Orthorhombic Ca3AsSb from first principles

The formula and the starting structure were drawn at random, so another structure may well be more stable.

Method
Structure relaxed by PBE in the program VASP. Also run on that structure: G0W0@PBE (ABINIT). Relaxed separately: the machine-learned potential PET-OMAD-S and LAK (VASP).

Computing times, on virtual CPUs of a shared server
Method | k-points | One run
PBE (VASP) | 5×5×3 | not given
LAK (VASP) | 5×5×3 | not given
B3LYP (PySCF) | 3×3×2 | 62 min on 1 CPU
G0W0@PBE (ABINIT) | 2×2×2 | not given
PET-OMAD-S | n/a | under 1 s on 1 CPU
One run is the wall time to compute the 5-atom cell from scratch, at fixed geometry with those k-points, plus any analysis of its bands, orbitals and charges, which differs between methods.

The G0W0@PBE gap is rough, as its k-mesh is coarse.

Structure
The crystal is orthorhombic, Pmm2 (No. 25), with a = 4.793 Å, b = 5.288 Å, c = 7.237 Å. Its sites are Ca 1d (1/2, 1/2, 0.356), 1a (0, 0, 0.919), 1d (1/2, 1/2, 0.855); As 1b (0, 1/2, 0.099); Sb 1c (1/2, 0, 0.627).

Stability
At 0 K, PBE finds no imaginary vibration at the zone centre.

Properties
Band gap (eV): PBE gives 0.75, G0W0@PBE gives 1.52, LAK gives 1.15
Formation energy (eV/atom): PBE gives −0.915, PET-OMAD-S gives −0.913, LAK gives −1.001
Volume per atom (Å³): PBE gives 36.68, PET-OMAD-S gives 35.14, LAK gives 37.14
Bulk modulus (GPa): PBE gives 28, PET-OMAD-S gives 30, LAK gives 31
Harmonic-mean electron mass (m_e): LAK gives 0.787
Shear modulus (GPa): PBE gives 10, PET-OMAD-S gives 11, LAK gives 17
Debye temperature from elasticity (K): PBE gives 190, PET-OMAD-S gives 198, LAK gives 241
Highest TO phonon at Γ (cm⁻¹): PBE gives 233, PET-OMAD-S gives 241, LAK gives 236

In PBE the valence edge is mainly Sb p; the conduction edge is mainly Ca d.